Relaxed structures: amorphous SiO2/HfO2 with an oxide layer of 75% Cs and 25% Mo

Each slab has the added oxide between SiO2 below and HfO2 above. Learned potentials melted, quenched and relaxed it. DFT then relaxed only its middle, for up to 12 steps.

A slab (Cs6Hf24Mo2O105Si24), relaxed in r2SCAN:
161
Lattice="10.5 0 0 0 10.5 0 0 0 31" pbc="T T F"
O 2.317 4.683 5.411
O 4.77 3.497 5.605
O 10.159 4.002 5.574
O 4.715 6.122 5.682
O 7.372 3.883 5.963
Si 3.841 4.795 6.004
O 1.594 2.268 6.185
Si 1.159 3.825 6.2
O 6.919 7.622 6.216
O 6.469 1.469 6.437
Si 6.066 3.047 6.488
Si 8.874 3.632 6.525
O 2.811 0.039 6.557
O 8.157 9.908 6.558
Si 5.41 7.195 6.692
O 8.982 2.022 6.819
O 4.389 8.449 6.76
O 9.612 7.793 6.972
Si 7.846 0.887 7.114
Si 8.081 8.376 7.099
Si 2.26 1.358 7.334
Si 3.17 9.232 7.451
O 3.602 4.779 7.603
O 1.856 8.238 7.617
O 1.033 4.197 7.787
O 8.996 4.578 7.848
O 3.384 2.216 8.146
O 5.712 3.369 8.06
Si 0.318 7.854 8.093
O 5.585 6.609 8.207
O 1.217 0.791 8.437
Si 4.162 3.597 8.545
O 7.768 0.681 8.7
Si 10.361 4.846 8.701
O 7.567 8.204 8.659
O 3.718 9.927 8.827
O 0.245 6.421 8.867
O 10.392 9.069 9.069
Si 6.566 7.136 9.399
Si 0.46 0.023 9.654
O 3.848 4.087 10.039
O 10.051 1.329 10.134
O 10.342 4.075 10.088
O 5.707 0.288 10.176
Si 7.217 0.75 10.196
O 7.2 5.893 10.289
Si 4.142 10.492 10.277
O 5.779 7.991 10.514
O 3.497 6.741 10.642
O 3.483 1.32 10.846
O 7.324 2.282 10.753
Si 0.02 2.683 10.917
O 1.16 9.998 11.005
O 8.029 10.295 11.239
Si 3.611 5.182 11.252
O 3.766 9.342 11.34
Si 4.385 7.872 11.355
O 1.463 2.588 11.543
Si 6.711 5.546 11.848
O 5.141 5.238 11.893
Cs 0.04 6.67 11.921
Si 2.795 1.884 12.211
Si 7.912 2.744 12.18
O 9.512 2.961 12.156
O 2.429 5.065 12.258
O 7.333 4.193 12.555
Si 1.063 10.051 12.671
Si 8.496 0.042 12.786
O 7.205 6.77 12.784
O 10.073 0.262 12.912
O 4.77 7.622 12.919
O 2.142 0.68 13.133
O 7.731 1.473 13.227
O 3.65 2.766 13.178
O 1.192 8.707 13.457
O 8.074 9.22 13.617
Mo 6.359 8.31 13.767
O 5.56 9.849 13.903
Cs 0.759 3.267 14.594
Cs 3.812 5.46 14.754
Cs 5.316 1.937 15.081
O 6.238 7.627 15.336
O 9.543 1.017 15.781
Cs 10.008 8.156 15.846
Cs 3.621 9.066 16.045
O 7.085 10.384 16.797
Mo 8.285 1.185 16.934
O 1.928 6.707 16.883
O 7.645 2.861 16.99
O 8.888 0.846 18.594
O 0.721 4.639 18.727
Hf 1.951 6.574 18.741
O 0.687 8.65 18.733
O 3.364 1.356 18.846
O 3.217 4.789 18.83
O 5.956 4.997 18.75
O 5.939 8.283 18.775
O 8.443 8.294 18.846
O 0.858 1.39 18.876
O 6.334 1.403 18.937
O 8.454 4.981 18.89
O 3.176 8.432 18.899
Hf 7.108 3.354 19.108
Hf 7.11 9.944 19.153
Hf 1.965 3.111 19.291
Hf 7.18 6.638 19.289
Hf 1.941 10.147 19.326
Hf 4.708 1.388 20.35
Hf 9.913 4.878 20.297
O 0.448 6.63 20.306
Hf 9.886 8.376 20.303
Hf 9.927 1.356 20.418
Hf 4.533 4.941 20.352
Hf 4.535 8.309 20.366
O 8.47 2.987 20.622
O 5.71 3.214 20.562
O 5.695 10.067 20.564
O 0.517 3.1 20.733
O 5.766 6.621 20.703
O 3.234 3.111 20.85
O 3.235 6.602 20.785
O 0.514 10.14 20.765
O 8.432 10.136 20.765
O 8.474 6.638 20.853
O 3.231 10.136 20.863
O 4.373 1.362 22.479
O 9.625 1.355 22.487
O 4.371 4.864 22.483
O 9.622 4.861 22.486
O 4.367 8.371 22.481
O 9.619 8.36 22.485
O 1.848 1.363 22.674
O 7.099 1.362 22.68
O 1.846 4.864 22.675
O 7.099 4.862 22.68
O 1.843 8.364 22.674
O 7.094 8.362 22.677
Hf 2.964 3.113 22.964
Hf 8.214 3.111 22.973
Hf 2.96 6.616 22.965
Hf 8.211 6.614 22.971
Hf 2.963 10.114 22.963
Hf 8.212 10.112 22.97
Hf 0.381 1.359 24.066
Hf 5.627 1.361 24.064
Hf 0.379 4.861 24.068
Hf 5.627 4.861 24.067
Hf 0.377 8.362 24.067
Hf 5.624 8.364 24.065
O 4.335 3.115 24.436
O 9.588 3.114 24.442
O 4.331 6.618 24.436
O 9.585 6.614 24.441
O 4.334 10.118 24.437
O 9.585 10.111 24.443
O 1.528 3.111 24.488
O 6.775 3.111 24.493
O 1.525 6.613 24.49
O 6.772 6.613 24.493
O 1.527 10.112 24.49
O 6.775 10.11 24.492

A slab (Cs6Hf24Mo2O105Si24), relaxed in r2SCAN:
161
Lattice="10.5 0 0 0 10.5 0 0 0 31" pbc="T T F"
O 1.498 8.148 5.372
O 4.139 8.991 5.502
O 9.318 9.075 5.474
O 6.758 9.815 5.741
O 3.448 6.298 5.792
Si 2.994 7.885 5.975
Si 0.307 8.926 6.163
O 0.81 10.486 6.266
Si 5.265 9.789 6.428
Si 8.231 9.89 6.4
O 5.073 0.924 6.602
O 8.931 0.849 6.792
O 4.364 3.748 6.833
O 0.397 2.699 7.044
Si 3.603 5.219 7.053
Si 0.012 1.104 7.155
Si 4.455 2.186 7.439
O 2.082 4.79 7.483
O 2.952 1.601 7.638
O 2.825 8.132 7.583
O 10.45 8.149 7.581
O 5.263 8.869 7.805
O 8.076 9.159 7.833
Si 1.056 3.74 8.153
O 4.382 6.175 8.16
O 8.307 6.559 8.252
Si 4.171 7.804 8.441
Si 9.045 8.014 8.411
O 0.596 0.721 8.653
O 5.297 2.321 8.838
Si 2.056 1.378 8.971
O 6.665 4.502 8.953
O 10.365 4.466 8.959
O 1.801 2.929 9.364
Si 7.592 5.753 9.455
Si 5.738 3.52 9.884
O 3.987 8.123 9.991
O 9.349 8.253 9.966
O 2.779 0.504 10.081
O 6.617 6.802 10.227
Si 10.268 4.891 10.494
O 8.707 5.348 10.581
O 0.895 6.055 10.645
O 4.369 3.923 10.714
O 6.754 3.246 11.152
O 0.116 3.816 11.63
Si 3.909 8.192 11.605
Si 9.43 8.505 11.561
Si 2.743 0.538 11.714
Si 6.701 7.051 11.835
O 9.542 10.058 11.864
Cs 6.682 0.398 12.091
O 3.858 1.666 12.09
Si 1.285 6.716 12.075
O 2.846 7.106 12.122
O 3.447 9.639 12.128
Si 3.945 3.284 12.201
O 0.274 7.935 12.226
O 5.393 7.942 12.204
O 8.041 7.889 12.196
O 1.292 0.853 12.272
Si 6.71 4.019 12.648
O 6.616 5.637 12.568
O 2.535 3.765 12.778
Si 0.946 4.084 13.032
Si 10.411 0.307 13.114
O 5.215 3.575 13.189
O 9.292 1.493 13.258
O 0.967 5.696 13.268
O 7.974 3.639 13.501
O 0.149 3.388 14.195
Si 9.127 2.718 14.341
O 0.313 10.013 14.382
O 8.669 2.475 15.776
Cs 1.713 7.842 15.79
O 1.296 4.623 16.41
O 4.545 8.551 16.4
Cs 4.64 3.615 17.025
O 4.56 0.666 17.257
Cs 1.188 1.252 17.643
Mo 4.558 9.515 17.838
Cs 7.935 6.512 17.859
Cs 7.615 1.193 17.965
O 0.486 6.595 18.043
Mo 0.943 4.908 18.101
O 9.972 3.916 18.497
O 6.195 9.105 18.55
O 2.905 9.194 18.524
O 2.604 4.191 18.64
O 4.636 2.598 20.319
O 4.586 10.339 20.32
O 1.069 2.617 20.396
O 7.971 2.577 20.363
O 0.97 5.131 20.353
O 4.672 5.067 20.448
O 7.97 5.063 20.409
O 4.54 7.846 20.399
O 8.144 7.824 20.363
O 0.954 10.36 20.398
O 1.006 7.875 20.458
O 8.128 10.307 20.467
Hf 2.865 3.778 20.686
Hf 9.777 3.753 20.697
Hf 2.771 8.991 20.691
Hf 6.32 8.995 20.701
Hf 6.298 3.762 20.916
Hf 9.821 9.003 20.908
Hf 4.555 1.144 21.876
Hf 1.07 1.202 21.905
Hf 1.053 6.431 21.932
Hf 8.066 6.418 21.933
Hf 4.55 6.455 21.919
Hf 8.046 1.171 21.951
O 2.851 2.281 22.112
O 9.781 2.288 22.123
O 6.331 7.532 22.13
O 2.796 7.537 22.164
O 6.288 2.288 22.273
O 2.782 5.022 22.324
O 9.789 5.009 22.341
O 9.795 7.546 22.298
O 2.812 10.265 22.32
O 6.295 10.261 22.343
O 6.333 5.035 22.448
O 9.814 10.29 22.443
O 1.06 0.92 24.064
O 4.545 0.913 24.058
O 8.065 0.915 24.063
O 1.062 6.17 24.058
O 4.562 6.166 24.061
O 8.043 6.168 24.063
O 4.554 3.636 24.245
O 1.056 3.647 24.261
O 8.05 3.642 24.251
O 1.06 8.893 24.25
O 4.559 8.889 24.253
O 8.062 8.893 24.26
Hf 2.808 4.76 24.542
Hf 6.3 4.762 24.546
Hf 9.803 4.758 24.544
Hf 2.809 10.01 24.544
Hf 6.308 10.004 24.542
Hf 9.812 10.011 24.55
Hf 1.056 2.174 25.647
Hf 4.552 2.173 25.639
Hf 8.053 2.176 25.641
Hf 1.06 7.426 25.641
Hf 4.557 7.422 25.645
Hf 8.057 7.422 25.647
O 2.804 0.882 26.019
O 6.303 0.882 26.006
O 9.81 0.883 26.021
O 2.81 6.133 26.013
O 6.303 6.13 26.024
O 9.805 6.132 26.01
O 2.81 3.324 26.07
O 6.3 3.322 26.07
O 9.799 3.323 26.069
O 2.808 8.574 26.071
O 6.307 8.572 26.072
O 9.812 8.572 26.073

A slab (Cs6Hf24Mo2O105Si24), relaxed in r2SCAN:
161
Lattice="10.5 0 0 0 10.5 0 0 0 31" pbc="T T F"
O 6.786 10.088 5.477
O 1.712 0.873 5.606
O 9.535 0.22 5.682
O 4.285 0.281 5.67
O 4.627 8.132 5.736
O 7.779 2.079 6.036
O 3.583 2.873 6.029
O 4.343 5.45 5.984
O 2.183 6.984 6.052
Si 5.308 9.598 6.088
Si 8.001 0.454 6.215
Si 3.167 1.306 6.238
Si 0.483 0.132 6.417
Si 3.774 6.914 6.448
O 9.868 6.897 6.361
O 8.024 4.979 6.628
O 0.832 9.074 6.69
Si 4.42 4.039 6.812
Si 0.841 7.464 6.84
Si 7.532 3.424 6.96
O 5.934 3.531 7.019
Si 8.569 6.41 7.251
O 7.524 7.674 7.493
O 5.565 9.463 7.685
O 7.997 10.326 7.744
O 3.092 1.121 7.843
O 0.487 0.898 7.864
O 3.866 6.94 8.092
Si 7.041 9.083 8.246
O 8.294 2.97 8.312
O 3.903 4.361 8.326
O 1.005 6.893 8.364
Si 1.804 0.98 8.809
O 9.058 6.115 8.761
Si 3.947 5.738 9.199
Si 10.362 6.723 9.5
O 1.991 10.09 9.596
O 6.889 8.878 9.828
O 1.76 2.181 9.884
Si 8.268 2.551 9.899
O 5.383 5.891 9.976
O 9.479 1.482 10.204
O 10.203 8.206 10.169
O 2.859 5.634 10.38
O 6.917 1.802 10.451
O 4.355 9.467 10.578
O 0.224 5.738 10.712
O 8.505 3.79 10.924
Si 2.85 9.859 10.943
Si 5.853 9.088 11.062
Si 1.997 2.114 11.49
Si 5.7 6.137 11.553
Si 0.346 8.654 11.596
O 1.989 8.693 11.681
O 2.802 0.733 11.823
Si 9.777 1.113 11.76
O 2.834 3.406 11.927
Si 2.991 5.011 11.885
O 5.668 7.72 11.904
Si 6.835 1.283 12.034
O 7.164 5.691 11.986
O 10.277 10.091 11.995
O 6.456 10.188 12.037
O 0.545 2.042 12.252
Si 0.25 5.958 12.322
Si 8.168 4.458 12.393
O 4.475 5.442 12.415
O 8.406 1.27 12.582
O 10.435 7.516 12.674
O 1.769 5.591 12.783
O 5.741 2.016 12.895
O 9.605 5.048 12.964
O 7.543 3.624 13.55
Mo 5.85 3.047 14.673
O 4.12 2.793 14.841
Cs 5.298 7.313 15.093
Cs 1.277 3.73 15.325
Cs 1.519 10.21 15.275
O 6.029 4.641 15.4
O 1.747 7.127 15.509
O 6.539 1.906 15.781
Cs 8.111 10.17 16.545
O 10.23 1.477 16.648
O 3.658 5.741 16.989
Mo 2.376 7.058 17.133
O 3.06 8.653 17.302
Cs 8.547 5.253 17.358
Cs 4.212 1.313 17.739
O 0.583 3.827 18.099
O 0.896 6.626 18.095
Hf 10.342 1.882 18.489
O 6.292 3.893 18.7
Hf 4.83 5.23 18.743
O 5.788 7.015 18.692
O 1.372 0.705 18.974
O 8.967 0.446 19.069
O 3.297 3.857 19.175
Hf 1.463 4.969 19.41
O 3.08 6.483 19.407
O 8.466 7.32 19.592
O 8.843 3.172 19.705
Hf 6.679 8.174 20.038
O 3.559 10.184 20.07
O 6.523 10.16 20.069
Hf 6.811 3.462 20.598
O 1.286 3.358 20.666
O 5.127 4.891 20.799
O 10.475 5.537 20.774
Hf 1.583 10.48 20.762
O 5.162 2.128 20.904
O 10.436 9.125 20.877
Hf 8.768 0.101 20.957
Hf 3.428 3.347 21.144
Hf 9.591 7.325 21.163
Hf 4.882 0.094 21.305
O 10.401 1.317 21.258
Hf 9.875 3.451 21.342
Hf 3.626 7.033 21.251
O 5.203 8.29 21.375
O 2.727 1.467 21.745
O 7.752 1.752 21.685
O 7.94 4.779 21.662
O 2.679 5.217 21.723
O 2.406 8.513 21.7
O 7.97 8.617 21.706
O 3.883 3.363 23.33
O 9.134 3.359 23.326
O 3.884 6.862 23.328
O 9.133 6.858 23.326
O 3.883 10.36 23.329
O 9.133 10.358 23.327
O 1.355 3.359 23.525
O 6.606 3.358 23.523
O 1.356 6.861 23.523
O 6.604 6.859 23.522
O 1.355 10.361 23.524
O 6.604 10.359 23.522
Hf 2.468 1.61 23.813
Hf 7.718 1.609 23.808
Hf 2.468 5.112 23.812
Hf 7.719 5.109 23.809
Hf 2.47 8.611 23.811
Hf 7.718 8.61 23.809
Hf 5.133 3.359 24.914
Hf 10.381 3.358 24.912
Hf 5.132 6.858 24.912
Hf 10.381 6.858 24.912
Hf 5.132 10.358 24.913
Hf 10.382 10.358 24.913
O 1.026 1.608 25.336
O 3.834 1.612 25.287
O 6.277 1.609 25.335
O 9.084 1.612 25.284
O 1.025 5.109 25.334
O 3.834 5.116 25.288
O 6.277 5.108 25.334
O 9.084 5.111 25.285
O 1.026 8.609 25.336
O 3.835 8.612 25.288
O 6.277 8.608 25.332
O 9.084 8.61 25.284

A slab (Cs6Hf24Mo2O105Si24), relaxed in r2SCAN:
161
Lattice="10.5 0 0 0 10.5 0 0 0 30" pbc="T T F"
O 7.659 10.104 5.041
O 9.969 1.146 5.138
O 10.209 9.089 5.051
O 5.078 9.391 5.116
O 5.818 1.536 5.156
O 4.571 6.675 5.232
O 2.568 8.235 5.251
O 1.618 2.688 5.402
Si 6.171 0 5.617
O 4.926 4.071 5.603
O 2.42 5.132 5.643
Si 9.177 10.267 5.572
Si 4.148 8.184 5.705
O 7.561 3.459 5.791
Si 1.2 8.951 5.765
O 1.77 10.483 5.777
Si 0.911 1.338 5.907
Si 6.017 2.934 5.995
Si 4.015 5.354 6.02
Si 1.333 4.062 6.236
O 10.188 4.301 6.243
Si 8.727 3.839 6.88
O 0.701 8.116 7.069
O 6.209 0.022 7.247
O 9.097 10.41 7.212
O 4.386 8.223 7.328
O 0.667 1.459 7.507
O 5.759 2.565 7.566
O 4.184 5.686 7.629
O 8.077 5.046 7.741
O 1.819 3.884 7.758
O 8.884 2.545 7.853
Si 9.695 1.157 8.097
Si 5.887 1.155 8.357
Si 4.749 7.035 8.389
O 6.361 6.863 8.598
Si 0.97 7.788 8.604
O 1.372 6.238 8.791
Si 7.349 5.645 9.028
O 2.195 8.76 9.025
O 4.436 0.844 9.085
Si 1.763 4.707 9.11
O 9.941 0.801 9.645
O 6.973 1.248 9.575
O 10.274 8.163 9.626
O 3.14 4.573 9.941
O 6.385 4.649 9.87
O 4.128 7.336 9.879
O 0.579 4.009 9.976
O 8.57 6.026 10.041
O 2.071 0.786 10.349
Si 2.961 8.383 10.394
Si 3.812 0.768 10.627
Si 0.549 0.753 10.841
Si 6.801 1.278 11.243
Si 0.178 8.283 11.201
O 3.622 9.61 11.16
O 3.649 2.322 11.312
Si 3.418 3.881 11.384
O 1.752 7.723 11.353
O 5.315 0.66 11.503
Si 6.307 4.386 11.464
Si 0.56 3.664 11.553
Si 8.895 5.837 11.619
O 6.753 2.883 11.74
O 0.211 9.839 11.667
O 0.272 2.09 11.799
O 4.764 4.632 11.998
O 9.646 7.269 12.001
O 9.869 4.629 12.132
O 7.854 0.566 12.151
O 1.994 4.157 12.185
O 7.396 5.414 12.206
Cs 6.514 8.427 12.157
Cs 1.879 6.321 14.244
Cs 8.393 2.749 14.277
Cs 4.695 0.681 14.543
O 3.192 3.115 14.671
O 9.68 6.795 14.815
O 6.919 6.87 14.761
O 0.503 2.987 15.346
Mo 8.281 6.784 15.838
Cs 0.107 10.091 15.798
Cs 5.287 4.829 15.999
Mo 2.084 3.069 16.052
O 8.092 5.073 16.491
O 2.577 1.365 16.572
O 2.424 4.789 16.601
O 8.232 8.45 16.556
O 1.476 3.067 18.271
O 9.231 3.086 18.344
O 3.959 3.169 18.326
O 4.006 6.687 18.305
O 6.774 6.68 18.332
O 9.26 6.67 18.265
O 4.007 10.062 18.346
O 9.273 10.277 18.345
O 6.742 3.109 18.353
O 1.53 6.741 18.437
O 1.519 10.042 18.41
O 6.792 10.235 18.414
Hf 8.107 4.878 18.641
Hf 2.845 1.325 18.686
Hf 2.796 4.964 18.699
Hf 8.071 8.471 18.665
Hf 8.068 1.429 18.855
Hf 2.84 8.383 18.858
Hf 0.165 3.139 19.856
Hf 5.385 3.168 19.869
Hf 0.126 6.668 19.866
Hf 5.45 6.651 19.864
Hf 5.416 10.135 19.891
Hf 0.16 10.169 19.907
O 4.312 1.387 20.099
O 4.295 4.928 20.106
O 9.552 4.899 20.073
O 9.535 8.428 20.088
O 9.528 1.421 20.249
O 4.289 8.375 20.234
O 1.565 1.397 20.307
O 1.549 4.864 20.306
O 6.821 4.906 20.297
O 6.807 8.414 20.32
O 6.798 1.425 20.398
O 1.548 8.412 20.409
O 0.404 3.153 22.018
O 5.655 3.155 22.023
O 0.41 6.656 22.021
O 5.658 6.654 22.022
O 0.407 10.158 22.021
O 5.658 10.157 22.023
O 2.933 3.155 22.221
O 8.184 3.154 22.218
O 2.937 6.653 22.219
O 8.186 6.654 22.216
O 2.936 10.155 22.219
O 8.185 10.155 22.225
Hf 1.822 1.404 22.504
Hf 7.073 1.404 22.508
Hf 1.823 4.904 22.505
Hf 7.072 4.904 22.505
Hf 1.824 8.404 22.505
Hf 7.074 8.404 22.507
Hf 4.408 3.154 23.61
Hf 9.659 3.153 23.606
Hf 4.41 6.653 23.609
Hf 9.659 6.653 23.606
Hf 4.41 10.155 23.608
Hf 9.662 10.153 23.61
O 0.458 1.405 23.978
O 3.264 1.405 24.032
O 5.706 1.406 23.98
O 8.516 1.406 24.034
O 0.455 4.904 23.976
O 3.263 4.905 24.034
O 5.705 4.903 23.979
O 8.514 4.904 24.029
O 0.457 8.406 23.977
O 3.266 8.405 24.031
O 5.707 8.403 23.979
O 8.515 8.402 24.033

A slab (Cs6Hf24Mo2O105Si24), relaxed in r2SCAN:
161
Lattice="10.5 0 0 0 10.5 0 0 0 31" pbc="T T F"
O 7.376 3.233 5.225
O 6.539 0.26 5.633
Si 7.037 1.801 6.01
O 9.09 5.178 6.125
O 6.461 5.6 6.179
Si 7.638 4.477 6.266
O 8.537 1.467 6.538
O 4.227 7.091 6.639
O 10.352 9.984 6.594
O 5.668 2.308 6.75
O 6.605 8.215 6.697
O 0.634 2.072 6.818
Si 6.073 9.755 6.849
O 10.481 7.232 6.853
Si 5.798 6.813 7.008
O 4.453 9.65 6.986
Si 9.944 0.983 7.124
O 2.06 8.692 7.12
O 3.15 3.108 7.215
O 0.946 4.693 7.227
Si 10.15 5.696 7.25
Si 0.469 8.68 7.37
Si 3.575 8.362 7.456
Si 1.544 3.213 7.556
O 7.687 3.846 7.764
Si 4.573 2.698 7.876
O 6.627 10.364 8.265
O 5.784 6.479 8.615
O 9.738 0.863 8.725
O 9.519 5.755 8.744
O 4.537 1.378 8.832
O 5.279 3.87 8.79
O 3.736 7.984 9.045
O 0.088 8.867 8.952
O 1.504 2.949 9.144
Si 6.876 3.673 9.148
Si 5.978 0.838 9.397
O 6.989 2.113 9.573
Si 4.891 7.064 9.83
Si 9.766 10.042 9.764
O 7.437 4.71 10.215
Si 8.997 5.231 10.171
Si 0.925 3.707 10.508
O 9.8 3.839 10.473
O 8.73 9.034 10.533
O 1.414 5.254 10.69
O 4.365 5.846 10.751
O 5.709 8.051 10.817
O 5.889 0.251 10.869
Cs 2.741 10.325 10.944
O 10.331 0.375 11.047
O 9.048 6.436 11.163
O 1.388 2.782 11.729
O 0.493 7.676 11.748
Si 9.245 7.997 11.821
Si 1.144 6.204 12.046
Si 6.415 0.481 12.415
Si 4.145 5.747 12.381
Si 6.2 8.007 12.39
Si 9.641 0.281 12.55
O 8.031 0.797 12.551
O 2.684 6.4 12.636
O 7.74 7.709 12.617
O 4.348 4.204 12.906
O 5.549 1.737 12.975
O 5.25 6.809 13.034
O 9.617 9.241 12.978
O 5.93 9.524 13.026
O 0.23 5.405 13.073
Si 1.371 2.374 13.321
O 0.226 1.163 13.405
O 2.969 1.897 13.471
Cs 7.608 4.469 13.566
Si 4.394 2.708 13.714
O 1.092 3.459 14.409
Cs 2.627 8.982 14.586
Mo 0.312 5.215 15.104
O 4.841 2.911 15.22
O 9.33 6.196 15.204
O 1.715 6.143 15.475
Cs 8.397 9.306 16.191
O 7.444 4.023 16.433
O 10.353 4.245 16.502
O 0.705 9.181 16.535
O 2.722 0.539 16.772
Hf 6.027 2.863 16.968
Hf 8.658 5.429 17.397
O 6.8 1.192 17.513
O 0.069 1.276 17.476
O 7.319 6.872 17.463
Mo 1.236 0.015 17.553
Cs 2.39 3.384 17.606
O 10.11 6.633 17.978
Cs 2.693 7.261 18.049
O 5.259 3.45 18.632
O 5.657 9.366 19.148
Hf 6.641 7.595 19.207
O 1.588 9.92 19.246
O 8.756 4.692 19.302
O 5.09 6.366 19.254
O 8.347 9.737 19.392
Hf 6.901 0.605 19.461
O 1.324 5.128 19.666
Hf 10.165 6.254 19.926
O 5.101 1.06 20.345
O 8.306 7.216 20.304
O 7.293 2.393 20.401
O 3.176 2.959 20.532
Hf 5.156 3.078 20.603
O 10.408 2.704 20.874
O 0.177 7.906 20.892
O 3.356 8.099 20.908
Hf 8.752 3.609 21.078
Hf 4.867 9.6 21.146
Hf 1.577 3.894 21.176
Hf 4.673 6.375 21.172
Hf 8.723 9.017 21.22
Hf 1.571 9.321 21.202
O 6.026 7.827 21.26
O 6.123 4.833 21.416
O 6.912 10.233 21.592
O 10.081 5.14 21.707
O 10.243 10.267 21.698
O 3.121 0 21.761
O 3.078 5.302 21.776
O 1.415 3.847 23.334
O 4.909 3.848 23.333
O 8.412 3.853 23.328
O 1.409 9.099 23.331
O 4.918 9.1 23.329
O 8.408 9.101 23.331
O 1.411 1.123 23.531
O 4.914 1.124 23.524
O 8.412 1.129 23.515
O 1.414 6.373 23.526
O 4.912 6.375 23.523
O 8.411 6.376 23.524
Hf 3.161 0.011 23.814
Hf 6.664 0.008 23.813
Hf 10.159 0.011 23.815
Hf 3.163 5.258 23.819
Hf 6.661 5.26 23.814
Hf 10.162 5.262 23.814
Hf 1.412 2.596 24.918
Hf 4.914 2.593 24.916
Hf 8.412 2.595 24.91
Hf 1.412 7.845 24.914
Hf 4.913 7.845 24.914
Hf 8.411 7.845 24.915
O 3.164 1.446 25.342
O 6.666 1.444 25.339
O 10.157 1.447 25.341
O 3.161 3.886 25.292
O 6.66 3.885 25.284
O 10.16 3.888 25.285
O 3.164 6.697 25.342
O 6.66 6.694 25.341
O 10.162 6.697 25.34
O 3.162 9.138 25.283
O 6.661 9.137 25.289
O 10.157 9.138 25.286

A slab (Cs6Hf24Mo2O105Si24), relaxed in r2SCAN:
161
Lattice="10.5 0 0 0 10.5 0 0 0 31" pbc="T T F"
O 6.931 1.698 5.379
O 6.355 4.455 5.608
O 7.755 9.486 5.603
O 8.863 3.273 5.728
O 6.727 7.056 5.878
Si 7.271 3.165 6.023
O 9.401 7.14 5.965
Si 6.895 0.259 6.18
O 0.881 2.665 6.215
O 5.298 10.439 6.182
O 4.234 6.1 6.293
Si 8.002 7.991 6.264
Si 5.842 5.8 6.423
O 1.516 6.285 6.431
O 3.029 1.208 6.8
O 3.01 3.944 6.823
Si 10.006 3.238 6.865
Si 2.876 5.554 7.016
Si 10.464 6.344 6.972
Si 2.219 2.569 7.134
O 10.113 4.796 7.311
Si 4.367 0.51 7.386
O 7.133 3.147 7.635
O 7.339 0.576 7.739
O 8.03 8.326 7.849
O 6.109 5.636 8.011
O 9.803 2.257 8.183
O 5.075 1.674 8.288
O 4.183 9.731 8.348
O 10.271 7.116 8.396
Si 6.678 1.872 8.506
O 2.779 5.827 8.616
O 1.797 2.549 8.714
Si 8.895 7.682 9.054
Si 0.382 2.17 9.422
O 5.389 7.679 9.45
Si 6.293 6.338 9.453
O 7.884 6.588 9.714
Si 4.826 9.162 9.714
O 7.037 2.21 10.023
Si 2.524 5.623 10.18
O 9.269 8.753 10.187
O 0.631 0.815 10.313
O 6.09 9.967 10.383
O 10.343 3.26 10.475
O 5.798 5.386 10.639
O 0.955 5.675 10.637
O 3.377 4.351 10.78
O 3.614 9.351 10.762
O 3.12 6.891 10.99
Si 6.942 2.486 11.617
Si 4.76 4.632 11.636
Si 9.228 8.671 11.806
Si 0.739 0.535 11.936
Si 9.889 3.207 12.024
O 5.59 3.291 12.036
Si 6.485 10.081 11.972
O 8.276 3.23 12.128
Si 0.4 5.979 12.144
O 9.794 7.185 12.234
O 7.043 1.042 12.324
O 7.687 8.996 12.29
Si 3.539 9.638 12.345
O 10.274 9.79 12.336
O 2.246 0.149 12.486
Si 3.16 6.768 12.612
O 0.119 1.88 12.654
O 10.289 4.603 12.74
O 5.069 10.015 12.791
O 4.345 5.667 12.86
O 1.678 6.3 13.105
O 3.321 8.261 13.199
O 2.99 3.145 13.952
Mo 3.464 3.226 15.619
O 4.847 4.288 15.794
Cs 10.207 5.661 15.845
Cs 0.92 0.562 15.936
O 8.498 10.124 15.96
O 3.968 1.635 16.173
O 1.974 3.725 16.609
Cs 6.883 2.105 16.877
Cs 4.372 7.055 16.89
O 7.225 7.96 17.162
O 9.888 8.007 17.33
Mo 8.446 9.176 17.41
O 2.143 8.808 17.552
O 0.217 2.311 18.373
O 10.114 10.184 18.517
O 0.365 5.396 18.647
O 7.459 10.284 18.559
Hf 1.54 3.773 18.67
O 3.377 4.737 18.754
Hf 0.79 8.543 18.786
Cs 3.969 0.075 18.912
Cs 7.339 5.347 19.167
Hf 0.116 1.043 19.998
O 5.872 1.764 20.132
O 1.986 2.142 20.105
O 9.368 7.552 20.087
O 5.116 6.854 20.168
O 1.966 7.248 20.212
O 8.797 2.06 20.267
Hf 7.44 0.488 20.473
Hf 3.507 5.669 20.466
O 1.335 9.763 20.508
Hf 0.155 6.008 20.577
O 1.649 4.623 20.872
O 9.252 10.167 21.119
O 9.455 4.66 21.15
O 6.863 9.208 21.224
O 4.017 4.023 21.504
O 3.933 9.243 21.637
Hf 5.481 2.655 21.835
O 6.973 3.939 21.808
Hf 5.436 7.891 21.817
Hf 8.79 8.343 21.834
Hf 2.176 2.901 21.919
Hf 2.172 8.526 21.895
Hf 8.73 3.094 22.018
O 0.262 2.007 22.173
O 7.223 1.424 22.349
O 3.677 1.622 22.34
O 3.573 6.802 22.314
O 7.264 6.989 22.313
O 0.194 7.301 22.294
O 1.941 5.026 23.904
O 5.447 5.029 23.902
O 8.95 5.021 23.902
O 1.946 10.277 23.907
O 5.449 10.278 23.906
O 8.944 10.272 23.904
O 1.947 2.303 24.095
O 5.446 2.304 24.093
O 8.946 2.297 24.098
O 8.948 7.549 24.095
O 1.947 7.553 24.096
O 5.446 7.554 24.093
Hf 0.197 1.184 24.387
Hf 3.696 1.187 24.387
Hf 7.195 1.185 24.389
Hf 0.196 6.432 24.388
Hf 3.695 6.438 24.385
Hf 7.195 6.436 24.383
Hf 1.946 3.77 25.486
Hf 5.446 3.771 25.483
Hf 8.946 3.769 25.487
Hf 1.947 9.02 25.488
Hf 5.447 9.021 25.487
Hf 8.946 9.018 25.487
O 0.198 2.619 25.913
O 3.697 2.621 25.913
O 7.193 2.622 25.913
O 0.194 5.06 25.863
O 3.695 5.062 25.854
O 7.196 5.063 25.855
O 0.197 7.869 25.915
O 3.697 7.87 25.914
O 7.195 7.87 25.91
O 0.194 10.309 25.859
O 3.697 10.312 25.858
O 7.197 10.311 25.862
